Relaxed structures: Cmce Ba2PdF6(100) on P4/nmm LaOF(001)

2 cells of Ba2PdF6(100) on 5 of LaOF(001), with [011] along [120]; the film is strained by +4.5% and +4.5% in the plane and −4.8% along its normal. The learned potential PET-MAD placed the film on the substrate, for up to three pairs of terminations. DFT then relaxed up to 6 Å on each side of the interface, with the rest of the substrate held and the rest of the film rigid, and the same atoms of each slab alone.

The interface (24 Ba, 112 F, 40 La, 40 O and 12 Pd atoms), relaxed in r2SCAN+rVV10:
228
Lattice="4.0587 8.1174 0 -8.1174 4.0587 0 0 0 60.48" pbc="T T F"
F -8.092 4.056 6.57
F -4.033 4.056 6.57
F 0.025 4.056 6.57
F -4.033 8.115 6.57
F 0.025 8.115 6.57
La -0.001 2.022 7.926
La -4.06 6.081 7.926
La -0.001 6.081 7.926
La -4.06 10.14 7.926
La -0.001 10.14 7.926
O -2.03 2.029 9.08
O -6.089 6.087 9.08
O -2.03 6.087 9.08
O 2.029 6.087 9.08
O -2.03 10.146 9.08
O -0.001 0.001 9.321
O -4.059 4.059 9.321
O -0.001 4.06 9.321
O -4.059 8.118 9.321
O -0.001 8.118 9.321
La -6.094 4.058 10.46
La -2.035 4.058 10.46
La 2.024 4.058 10.46
La -2.035 8.117 10.46
La 2.024 8.117 10.46
F 0 0 12.121
F -2.029 2.029 12.121
F -4.059 4.059 12.121
F 0 4.059 12.121
F -6.088 6.088 12.121
F -2.029 6.088 12.121
F 2.029 6.088 12.121
F -4.059 8.117 12.121
F 0 8.117 12.121
F -2.029 10.147 12.121
La -4.059 2.029 13.765
La 0 2.029 13.765
La -4.059 6.088 13.765
La 0 6.088 13.765
La -4.059 10.147 13.765
O 0 0 15.019
O -2.029 2.029 15.019
O -4.059 4.059 15.019
O 0 4.059 15.019
O -6.088 6.088 15.019
O -2.029 6.088 15.019
O 2.029 6.088 15.019
O -4.059 8.117 15.019
O 0 8.117 15.019
O -2.029 10.147 15.019
La -6.088 4.059 16.274
La -2.029 4.059 16.274
La 2.029 4.059 16.274
La -2.029 8.117 16.274
La 2.029 8.117 16.274
F 0 0 17.918
F -2.029 2.029 17.918
F -4.059 4.059 17.918
F 0 4.059 17.918
F -6.088 6.088 17.918
F -2.029 6.088 17.918
F 2.029 6.088 17.918
F -4.059 8.117 17.918
F 0 8.117 17.918
F -2.029 10.147 17.918
La -4.059 2.029 19.562
La 0 2.029 19.562
La -4.059 6.088 19.562
La 0 6.088 19.562
La -4.059 10.147 19.562
O 0 0 20.816
O -2.029 2.029 20.816
O -4.059 4.059 20.816
O 0 4.059 20.816
O -6.088 6.088 20.816
O -2.029 6.088 20.816
O 2.029 6.088 20.816
O -4.059 8.117 20.816
O 0 8.117 20.816
O -2.029 10.147 20.816
La -6.088 4.059 22.071
La -2.029 4.059 22.071
La 2.029 4.059 22.071
La -2.029 8.117 22.071
La 2.029 8.117 22.071
F 0 0 23.715
F -2.029 2.029 23.715
F -4.059 4.059 23.715
F 0 4.059 23.715
F -6.088 6.088 23.715
F -2.029 6.088 23.715
F 2.029 6.088 23.715
F -4.059 8.117 23.715
F 0 8.117 23.715
F -2.029 10.147 23.715
La -0.006 2.044 25.347
La -4.075 10.127 25.303
La -4.052 2.04 25.39
La -4.044 6.054 25.388
La -0.011 6.071 25.397
O -2.057 10.153 26.542
O -2.012 2.047 26.649
O -6.09 6.07 26.583
O 2.031 6.054 26.55
O -4.071 8.091 26.578
O 4.042 8.122 26.554
O -4.047 4.036 26.71
O 0.002 4.046 26.67
O -2.033 6.056 26.702
O -0.005 8.121 26.655
La -6.148 4.057 27.85
La 2.067 8.065 27.822
La -2.074 8.171 27.839
La -6.075 8.06 27.886
La -1.995 4.022 27.967
F 1.764 6.095 29.283
F -1.534 10.164 29.325
F -4.096 11.919 29.344
F -4.071 8.11 29.412
F -6.239 5.916 29.513
F -2.381 1.819 29.62
F -0.071 3.83 29.74
F -1.223 6.824 29.76
F -3.51 4.673 29.872
Ba -0.23 1.448 31.119
Ba -4.436 2.799 31.37
Ba -3.136 6.942 31.391
Ba 1.079 5.454 31.486
F 1.691 7.881 32.324
F -6.639 7.001 32.416
F -4.455 9.106 32.419
F -2.937 11.523 32.374
F -2.081 2.889 32.489
F -1.019 8.596 32.489
F -1.214 5.552 32.675
F -4.47 5.161 32.762
Pd 0.415 8.214 33.799
Pd -3.645 10.306 33.77
Pd -5.694 6.171 33.941
Pd -1.65 4.124 33.953
F 1.099 2.928 35.15
F 1.763 7.652 35.138
F -2.234 2.759 35.241
F -4.268 9.056 35.189
F -2.92 11.519 35.164
F -0.802 8.722 35.264
F -1.076 5.31 35.41
F -4.625 5.573 35.473
Ba -0.571 1.112 36.48
Ba -4.628 3.141 36.484
Ba 1.46 5.17 36.484
Ba -2.6 7.2 36.48
F -2.575 2.063 37.929
F 0.426 3.204 37.933
F -6.676 4.218 37.93
F -3.589 5.108 37.929
F -0.588 6.247 37.93
F 2.498 7.137 37.929
F -4.605 8.151 37.929
F -1.603 9.293 37.933
Ba -1.58 4.16 39.381
Ba -5.642 6.187 39.377
Ba 0.446 8.216 39.377
Ba -3.61 10.248 39.381
F 0.074 2.381 40.615
F -3.364 2.513 40.601
F -5.896 3.785 40.616
F 0.192 5.815 40.616
F -3.238 5.943 40.601
F 2.849 7.973 40.601
F -1.955 8.47 40.615
F -5.393 8.601 40.601
Pd -0.572 1.113 41.988
Pd -4.624 3.145 41.991
Pd 1.464 5.174 41.991
Pd -2.601 7.201 41.988
F 0.069 2.372 43.376
F -3.354 2.5 43.364
F -5.89 3.769 43.377
F 0.198 5.799 43.377
F -3.242 5.931 43.362
F 2.846 7.96 43.362
F -1.96 8.46 43.376
F -5.383 8.588 43.364
Ba -1.586 4.156 44.598
Ba -5.643 6.185 44.601
Ba 0.445 8.214 44.601
Ba -3.615 10.244 44.598
F -2.575 2.064 46.046
F 0.427 3.203 46.048
F -3.59 5.107 46.046
F 2.498 7.136 46.046
F -4.604 8.152 46.046
F -1.602 9.291 46.048
F -6.677 4.219 46.05
F -0.589 6.249 46.05
Ba -0.566 1.116 47.498
Ba -4.627 3.143 47.495
Ba 1.461 5.172 47.495
Ba -2.595 7.204 47.498
F 1.206 2.771 48.734
F -2.224 2.899 48.719
F -0.94 5.426 48.733
F -4.379 5.557 48.718
F 1.709 7.586 48.718
F -0.823 8.859 48.734
F -4.253 8.987 48.719
F -2.97 11.514 48.733
Pd -1.591 4.159 50.121
Pd -5.64 6.184 50.089
Pd 0.448 8.214 50.089
Pd -3.621 10.247 50.121
F -4.372 5.54 51.442
F 1.716 7.569 51.442
F 1.223 2.743 51.47
F -2.25 2.85 51.492
F -0.94 5.461 51.501
F -0.806 8.831 51.47
F -4.279 8.938 51.492
F -2.969 11.55 51.501
Ba -0.582 1.109 52.749
Ba -2.611 7.197 52.749
Ba -4.639 3.141 52.751
Ba 1.449 5.17 52.751
F 0.208 3.252 53.873
F -3.429 5.07 53.881
F 2.659 7.099 53.881
F -1.821 9.34 53.873

The strained slab of Cmce Ba2PdF6(100) alone (24 Ba, 72 F and 12 Pd atoms), relaxed in r2SCAN+rVV10:
108
Lattice="4.0587 8.1174 0 -8.1174 4.0587 0 0 0 38.4" pbc="T T F"
F 0.39 3.288 7.354
F -4.286 8.088 7.503
F -4.173 4.3 7.995
F 2.265 7.533 7.996
Ba -0.051 1.134 8.35
Ba 1.764 5.061 8.53
Ba -3.201 6.437 8.876
Ba -4.502 2.418 9.445
F -0.939 5.003 9.494
F -6.075 6.354 9.528
F -3.01 11.105 9.489
F -0.818 7.844 9.591
F -1.884 2.362 9.784
F -4.186 8.567 10.262
F 1.342 6.218 10.947
Pd -1.541 3.913 11.005
F -4.252 4.747 10.954
Pd -3.597 10.204 11.175
Pd 0.195 7.77 11.317
Pd -5.686 6.045 11.442
F -0.928 9.323 11.869
F 0.906 3.086 12.046
F -7.021 3.652 12.2
F -1.249 5.392 12.301
F -2.258 2.811 12.48
F -4.079 9.338 12.861
F 1.138 7.856 13.026
F -5.161 5.861 13.308
Ba -0.584 1.108 13.69
Ba -4.641 3.137 13.694
Ba 1.447 5.166 13.694
Ba -2.613 7.196 13.69
F -2.588 2.058 15.139
F 0.413 3.2 15.143
F -6.689 4.213 15.14
F -3.603 5.104 15.139
F -0.601 6.243 15.14
F 2.485 7.133 15.139
F -4.618 8.146 15.139
F -1.617 9.288 15.143
Ba -1.594 4.155 16.591
Ba -5.655 6.182 16.587
Ba 0.433 8.212 16.587
Ba -3.623 10.243 16.591
F 0.061 2.377 17.825
F -3.377 2.509 17.811
F -5.91 3.781 17.826
F 0.178 5.81 17.826
F -3.252 5.939 17.811
F 2.836 7.968 17.811
F -1.968 8.465 17.825
F -5.407 8.597 17.811
Pd -0.585 1.109 19.198
Pd -4.637 3.141 19.201
Pd 1.451 5.17 19.201
Pd -2.614 7.197 19.198
F 0.056 2.367 20.586
F -3.367 2.495 20.574
F -5.904 3.765 20.587
F 0.184 5.794 20.587
F -3.255 5.926 20.572
F 2.833 7.956 20.572
F -1.974 8.455 20.586
F -5.396 8.583 20.574
Ba -1.599 4.152 21.808
Ba -5.656 6.181 21.811
Ba 0.432 8.21 21.811
Ba -3.628 10.24 21.808
F -2.588 2.06 23.256
F 0.414 3.199 23.258
F -6.69 4.215 23.261
F -3.603 5.102 23.256
F -0.602 6.244 23.261
F 2.485 7.132 23.256
F -4.617 8.148 23.256
F -1.615 9.287 23.258
Ba -0.579 1.111 24.708
Ba -4.64 3.138 24.705
Ba 1.448 5.168 24.705
Ba -2.608 7.199 24.708
F 1.193 2.766 25.944
F -2.237 2.895 25.929
F -0.954 5.421 25.943
F -4.392 5.553 25.929
F 1.696 7.582 25.929
F -0.836 8.854 25.944
F -4.266 8.983 25.929
F -2.983 11.509 25.943
Pd -1.605 4.154 27.331
Pd -5.653 6.18 27.299
Pd 0.435 8.209 27.299
Pd -3.634 10.242 27.331
F 1.21 2.738 28.68
F -2.263 2.845 28.702
F -4.385 5.535 28.652
F -0.953 5.457 28.711
F 1.703 7.565 28.652
F -0.82 8.826 28.68
F -4.292 8.934 28.702
F -2.983 11.545 28.711
Ba -0.595 1.104 29.959
Ba -4.652 3.136 29.96
Ba 1.436 5.166 29.96
Ba -2.624 7.192 29.959
F 0.195 3.247 31.082
F -3.443 5.066 31.091
F 2.645 7.095 31.091
F -1.835 9.335 31.082
